Relaxed structures: amorphous SiO2/HfO2 with an oxide layer of 50% Sr and 50% Tc

Each slab has the added oxide between SiO2 below and HfO2 above. Learned potentials melted, quenched and relaxed it. DFT then relaxed only its middle, for up to 12 steps.

A slab (Hf24O114Si24Sr4Tc4), relaxed in r2SCAN:
170
Lattice="10.5 0 0 0 10.5 0 0 0 31" pbc="T T F"
O 8.124 0.929 5.409
O 9.106 3.44 5.61
O 7.974 6.078 5.553
O 7.489 8.835 5.626
O 5.513 0.102 5.722
O 0.269 1.223 5.681
Si 9.298 1.867 6.047
Si 7.098 10.354 6.071
O 2.879 0.58 6.221
O 4.642 2.486 6.314
Si 8.251 4.642 6.332
O 5.643 7.14 6.346
Si 7.268 7.373 6.307
O 6.774 4.021 6.531
O 1.047 9.253 6.486
Si 1.318 0.357 6.602
Si 4.408 0.924 6.606
O 4.247 4.987 6.568
O 2.831 7.26 6.665
Si 5.257 3.793 7
Si 4.265 6.544 6.989
Si 1.547 7.996 7.392
O 7.22 0.104 7.683
O 9.171 1.807 7.667
O 9.016 5.047 7.721
O 0.276 7.023 7.675
O 8.074 7.434 7.74
O 1.049 0.831 8.139
O 4.71 0.629 8.196
Si 9.333 6.546 8.295
O 5.75 8.758 8.499
O 5.366 3.629 8.613
O 4.401 6.579 8.61
Si 6.03 10.327 8.736
Si 10.263 1.562 8.82
O 2.059 8.61 8.8
O 2.837 3.448 9.173
O 0.167 3.041 9.359
Si 5.215 7.629 9.492
Si 4.303 3.614 9.813
O 9.417 6.601 9.921
O 9.675 0.58 10.01
Si 1.572 3.128 10.181
O 6.397 0.071 10.285
Si 2.579 8.437 10.323
O 1.824 1.516 10.384
O 6.384 7.021 10.402
O 4.176 8.34 10.482
O 4.638 2.333 10.757
O 4.38 4.912 10.804
O 1.951 7.18 11.087
O 2.276 9.669 11.284
O 9.798 8.746 11.387
Si 9.489 7.126 11.456
Si 9.624 10.366 11.46
O 1.594 3.843 11.567
Si 1.905 0.647 11.673
Si 6.615 10.376 11.883
Si 6.529 7.242 12.004
O 8.198 0.182 12.188
Si 4.501 2.049 12.328
O 8.093 6.922 12.281
O 0.407 0.449 12.386
O 7.56 3.497 12.353
Si 4.307 5.118 12.402
O 0.058 6.324 12.415
O 6.29 8.838 12.357
Si 1.65 6.806 12.647
O 5.666 0.954 12.685
O 3.041 1.306 12.654
O 5.501 6.204 12.759
O 2.886 5.714 13.008
O 4.444 3.561 13.054
O 9.799 2.646 13.759
Sr 1.803 3.39 13.915
Tc 8.263 3.412 13.883
O 1.489 7.811 13.885
O 8.435 4.996 14.519
Sr 1.217 10.104 14.877
O 7.269 2.491 14.957
O 2.774 1.585 15.302
Sr 10.167 6.674 15.431
O 4.101 7.362 15.377
O 0.525 4.411 15.616
O 9.761 9.667 16.297
O 7.866 6.814 16.687
O 4.316 9.777 16.712
Tc 4.027 8.079 16.887
Hf 3.22 1.336 17.131
Sr 7.314 1.316 17.11
O 1.693 0.04 17.294
Hf 0.34 3.877 17.438
O 6.075 4.793 17.378
O 2.466 7.824 17.568
O 9.69 2.098 17.665
O 5.116 1.84 17.782
O 0.521 5.967 17.796
Hf 10.315 0.011 17.948
O 1.995 2.79 17.864
Tc 7.433 5.665 17.872
O 5.234 7.329 17.891
O 8.749 4.551 18.001
O 8.466 0.267 19.212
O 6.839 8.872 19.226
Hf 0.996 7.133 19.29
O 7.217 2.631 19.408
O 7.168 6.457 19.413
O 0.352 9.063 19.373
O 3.437 1.008 19.533
O 3.704 3.62 19.632
O 0.325 3.702 19.628
O 0.394 1.131 19.773
Hf 5.312 2.278 19.805
O 4.146 8.775 19.759
Hf 9.111 2.348 19.957
Hf 1.997 2.417 20.012
Tc 5.64 7.888 19.989
O 4.982 6.292 20.437
O 10.023 6.494 20.385
O 2.119 5.994 20.507
O 5.612 0.559 20.95
Hf 7.617 10.212 21.037
Hf 3.792 4.828 21.191
Hf 0.289 10.135 21.208
Hf 3.541 10.322 21.205
Hf 0.244 4.931 21.259
O 9.017 1.035 21.537
O 2.028 1.016 21.612
O 5.281 3.476 21.584
O 9.216 3.652 21.574
O 5.973 8.505 21.588
O 2.039 8.948 21.578
O 9.084 8.96 21.622
O 2.039 3.693 21.669
O 0.321 4.795 23.306
O 3.818 4.803 23.304
O 7.317 4.805 23.307
O 0.317 10.045 23.303
O 3.817 10.052 23.299
O 7.317 10.052 23.301
O 0.319 2.269 23.497
O 3.818 2.277 23.5
O 7.321 2.279 23.494
O 0.318 7.519 23.488
O 3.819 7.526 23.501
O 7.317 7.526 23.5
Hf 2.068 3.391 23.789
Hf 5.569 3.395 23.785
Hf 9.072 3.393 23.788
Hf 2.067 8.639 23.781
Hf 5.567 8.643 23.787
Hf 9.069 8.642 23.782
Hf 0.318 0.802 24.888
Hf 3.817 0.804 24.885
Hf 7.318 0.808 24.884
Hf 0.318 6.056 24.886
Hf 3.817 6.054 24.89
Hf 7.317 6.058 24.891
O 2.066 1.951 25.317
O 5.571 1.955 25.309
O 9.068 1.954 25.314
O 2.071 4.762 25.261
O 5.566 4.764 25.259
O 9.068 4.764 25.259
O 2.063 7.204 25.312
O 5.568 7.206 25.318
O 9.072 7.206 25.311
O 2.067 10.009 25.253
O 5.565 10.014 25.256
O 9.067 10.012 25.255

A slab (Hf24O114Si24Sr4Tc4), relaxed in r2SCAN:
170
Lattice="10.5 0 0 0 10.5 0 0 0 31" pbc="T T F"
O 7.371 4.934 5.406
O 4.651 5.591 5.378
O 9.384 2.866 5.648
O 2.756 3.813 5.614
O 6.246 7.569 5.592
O 1.428 1.684 5.653
O 9.777 0.232 5.917
Si 6.162 5.963 5.895
O 4.251 1.66 6.08
Si 10.389 1.69 6.221
Si 8.045 3.649 6.234
Si 3.29 5.213 6.197
O 2.093 6.323 6.209
O 6.211 10.37 6.218
Si 2.782 2.344 6.302
O 6.855 2.518 6.258
O 8.3 8.687 6.366
Si 6.706 8.83 6.538
O 0.492 8.458 6.556
Si 5.757 1.38 6.693
Si 9.676 9.382 6.801
Si 1.117 7.121 7.247
O 6.214 5.723 7.5
O 8.59 4.231 7.674
O 3.717 4.89 7.727
O 10.267 6.33 7.733
O 10.495 1.789 7.853
O 2.528 2.356 7.921
O 6.161 8.542 8.035
O 5.701 1.542 8.306
O 9.468 9.701 8.372
O 0.676 4.146 8.538
Si 9.78 4.975 8.499
Si 5.046 5.304 8.532
O 2.06 7.514 8.518
Si 1.121 2.605 8.694
O 5.351 3.906 9.391
Si 6.416 7.911 9.487
O 5.382 6.594 9.596
O 8.058 7.765 9.649
Si 5.133 2.299 9.672
Si 9.252 8.896 9.737
O 9.369 5.201 10.05
Si 1.602 7.515 10.123
O 1.106 2.095 10.188
O 0.188 8.31 10.181
O 3.663 2.207 10.448
O 6.092 9.147 10.48
O 5.992 1.407 10.745
O 8.868 10.116 10.708
O 1.256 6.037 10.754
O 2.788 8.22 10.993
Si 2.3 1.749 11.217
Si 10.307 5.506 11.367
Si 6.01 10.444 11.441
O 2.257 0.163 11.476
Si 3.074 9.412 12.093
Si 8.831 0.081 12.235
O 9.71 6.73 12.22
O 4.641 9.984 12.231
O 10.347 4.144 12.273
O 7.215 0.126 12.55
O 9.668 1.454 12.463
O 1.732 2.374 12.615
Si 0.145 2.718 13.029
O 7.418 7.78 12.976
O 9.548 9.384 13.118
Si 8.966 7.773 13.217
O 2.718 9.032 13.595
O 4.699 2.177 13.664
O 1.604 6.512 13.77
Sr 5.52 8.377 14.104
O 0.003 2.545 14.608
Sr 0.888 0.054 14.698
O 9.462 7.402 14.721
O 5.552 0.047 15.225
Tc 4.678 1.534 15.22
Tc 2.181 7.046 15.244
O 3.889 7.027 15.314
O 7.066 7.018 15.578
O 3.001 1.27 15.703
O 1.496 8.47 15.903
O 9.293 5.134 15.978
O 5.466 2.608 16.264
Tc 8.593 6.679 16.269
O 1.726 5.788 16.422
Sr 9.34 2.703 16.832
O 10.401 0.43 17.168
O 9.402 7.957 17.203
O 7.791 5.988 17.808
O 4.532 0.051 17.932
Sr 2.131 1.454 18.071
O 7.38 10.395 18.065
Hf 1.819 5.108 18.335
O 5.925 8.199 18.269
O 0.519 3.572 18.468
O 3.357 3.842 18.538
Hf 9.852 9.591 18.548
Tc 5.883 9.847 18.694
O 8.529 3.089 19.305
O 1.172 9.424 19.279
O 6.058 1.678 19.642
O 0.469 5.987 19.631
O 2.942 6.205 19.569
Hf 7.201 6.478 19.595
O 6.198 4.343 19.67
O 8.662 7.955 19.762
O 9.207 0.327 19.927
Si 7.041 2.979 19.942
O 5.268 6.56 20.147
Hf 4.188 4.621 20.196
Hf 10.123 4.225 20.271
O 2.028 1.179 20.378
O 5.535 9.694 20.46
O 8.508 5.437 20.725
O 1.978 4.237 20.869
Hf 1.76 9.739 21.154
Hf 1.864 6.467 21.323
O 4.173 2.91 21.447
O 7.287 2.684 21.54
O 3.15 8.238 21.452
Hf 5.479 1.198 21.586
Hf 8.999 1.265 21.595
O 10.458 2.749 21.595
Hf 9.216 7.167 21.611
O 0.528 8.083 21.563
Hf 2.141 2.442 21.794
O 7.109 7.383 21.756
Hf 5.055 7.538 21.799
O 0.108 5.576 22.136
O 3.815 5.761 22.091
O 0.225 0.18 22.192
O 7.224 0.241 22.189
O 3.666 0.333 22.155
O 1.952 1.519 23.76
O 5.447 1.517 23.754
O 8.956 1.52 23.753
O 1.953 6.767 23.757
O 5.45 6.768 23.757
O 8.954 6.771 23.754
O 5.448 4.246 23.946
O 8.95 4.248 23.947
O 1.953 9.494 23.948
O 8.953 9.5 23.948
O 1.951 4.245 23.95
O 5.449 9.496 23.953
Hf 0.204 0.116 24.241
Hf 3.7 0.115 24.246
Hf 7.2 0.113 24.239
Hf 0.2 5.365 24.24
Hf 3.699 5.366 24.242
Hf 7.199 5.365 24.24
Hf 1.95 2.781 25.342
Hf 5.448 2.78 25.335
Hf 8.95 2.779 25.335
Hf 1.951 8.03 25.34
Hf 5.45 8.029 25.341
Hf 8.952 8.032 25.337
O 0.201 1.49 25.712
O 3.701 1.491 25.715
O 7.201 1.49 25.705
O 0.201 6.742 25.708
O 3.7 6.74 25.712
O 7.202 6.741 25.709
O 0.198 3.931 25.766
O 3.7 3.933 25.768
O 7.197 3.93 25.762
O 0.201 9.183 25.766
O 3.699 9.181 25.772
O 7.201 9.181 25.765

A slab (Hf24O114Si24Sr4Tc4), relaxed in r2SCAN:
170
Lattice="10.5 0 0 0 10.5 0 0 0 31" pbc="T T F"
O 0.847 8.879 5.229
O 0.932 1.259 5.445
O 0.265 6.257 5.556
O 2.784 7.264 5.572
Si 1.23 7.497 6
O 1.045 3.868 6.15
Si 0.783 10.255 6.08
O 8.918 4.305 6.218
O 5.348 8.243 6.182
O 4.71 5.647 6.309
Si 4.135 7.156 6.428
Si 10.377 4.962 6.463
Si 1.398 2.364 6.574
O 9.794 10.191 6.677
O 8.168 1.87 6.8
O 2.973 2.084 6.875
O 4.761 0.127 6.966
O 6.418 3.913 6.996
O 2.071 10.156 7.099
Si 7.937 3.423 7.173
Si 5.804 9.42 7.25
O 7.31 9.97 7.181
Si 8.584 0.428 7.424
Si 3.33 0.616 7.505
Si 5.347 4.935 7.625
O 1.03 7.616 7.629
O 0.608 2.029 7.955
O 10.328 5.417 8.025
O 3.703 7.353 7.987
O 4.253 4.157 8.534
O 5.888 6.121 8.647
O 8.192 3.64 8.747
Si 0.256 6.779 8.794
O 5.713 8.797 8.753
O 9.165 0.664 8.945
Si 4.938 7.411 9.044
O 3.46 0.611 9.113
Si 0.04 1.464 9.386
O 9.339 7.394 9.4
O 2.427 5.247 9.787
Si 3.522 4.082 9.984
O 1.153 7.252 10.117
O 1.238 0.742 10.152
Si 8.325 3.046 10.231
O 7.09 2.018 10.411
O 9.867 2.546 10.395
O 2.676 2.785 10.354
O 3.992 7.372 10.381
Si 2.896 1.174 10.508
Si 2.539 6.622 10.616
O 7.21 7.106 10.947
Si 8.826 7.507 10.924
O 4.566 1.318 11.152
O 8.181 4.212 11.341
O 4.383 4.51 11.34
Si 6.118 1.431 11.591
O 8.904 8.946 11.717
O 9.495 6.395 11.938
O 6.715 10.422 11.883
O 2.533 0.297 11.994
O 2.567 6.226 12.219
Si 6.633 6.881 12.434
Si 8.763 5.038 12.566
Si 3.992 5.475 12.613
O 5.052 6.758 12.594
Si 7.745 9.552 12.714
O 6.311 2.258 12.925
O 7.336 5.644 13.237
O 6.944 8.236 13.306
Tc 3.126 0.407 13.689
O 9.614 4.455 13.748
O 3.819 1.912 14.047
O 4.264 9.659 14.01
O 4.162 4.988 14.119
O 8.258 10.224 14.114
O 1.798 0.194 14.719
Sr 5.857 3.459 14.764
Sr 0.068 6.186 14.952
Sr 5.008 7.508 15.084
O 9.924 8.697 15.346
O 2.499 7.842 15.46
O 1.806 4.431 15.828
O 7.061 8.624 15.844
Tc 8.509 9.526 15.887
O 4.031 2.843 16.473
O 8.47 0.61 16.616
Tc 2.524 3.453 16.988
O 8.723 5.97 17.008
Tc 2.16 8.37 17.071
O 5.427 5.939 17.212
O 0.709 7.258 17.213
O 4.054 9.007 17.207
O 7.132 3.293 17.296
O 1.495 2.236 17.444
O 1.475 9.868 17.418
O 8.816 8.75 17.67
Hf 7.157 5.143 17.924
O 6.248 10.287 18.047
Hf 7.244 1.541 18.346
O 2.878 4.471 18.41
Hf 9.544 7.16 18.465
Si 4.973 9.467 18.527
O 2.69 7.479 18.629
Hf 4.363 6.209 18.946
O 5.257 8.042 19.388
O 8.747 1.659 19.507
O 8.157 6.03 19.546
O 5.986 2.183 19.692
O 5.843 5.169 19.685
O 4.211 10.263 19.709
Sr 1.865 0.425 19.923
O 0.479 5.703 19.883
O 0.062 8.474 19.898
O 0.584 2.47 20.163
Hf 1.86 3.944 20.445
O 3.115 5.795 20.569
Hf 1.768 7.332 20.553
O 3.246 2.579 20.82
Hf 9.495 1.812 21.338
O 2.89 8.744 21.32
Hf 5.087 2.209 21.392
Hf 6.88 5.619 21.367
O 8.383 0.088 21.544
O 8.508 4.13 21.517
Hf 4.807 9.029 21.482
Hf 9.835 5.57 21.613
Hf 9.519 9.041 21.68
O 8.514 7.148 21.767
O 0.378 0.271 21.891
O 5.551 0.319 22.031
O 5.828 7.311 21.963
O 5.913 3.92 22.06
O 0.825 4.171 22.097
O 0.597 7.301 22.141
O 4.595 2.108 23.703
O 9.842 2.106 23.699
O 4.59 5.599 23.705
O 9.84 5.599 23.707
O 4.594 9.098 23.706
O 9.842 9.096 23.705
O 1.868 2.102 23.9
O 7.119 2.101 23.895
O 1.866 5.601 23.908
O 7.117 5.6 23.902
O 1.868 9.099 23.903
O 7.118 9.1 23.9
Hf 0.756 0.351 24.186
Hf 6.006 0.351 24.189
Hf 6.002 3.85 24.188
Hf 0.753 3.85 24.192
Hf 6.003 7.348 24.189
Hf 0.753 7.35 24.195
Hf 3.34 2.101 25.287
Hf 8.59 2.101 25.284
Hf 3.339 5.599 25.292
Hf 8.588 5.599 25.29
Hf 3.339 9.099 25.29
Hf 8.588 9.099 25.288
O 2.193 0.351 25.713
O 4.633 0.352 25.659
O 7.443 0.352 25.713
O 9.882 0.353 25.654
O 2.19 3.849 25.719
O 4.631 3.85 25.661
O 7.441 3.849 25.713
O 9.882 3.849 25.663
O 4.63 7.349 25.66
O 2.19 7.352 25.723
O 7.44 7.351 25.715
O 9.88 7.35 25.665
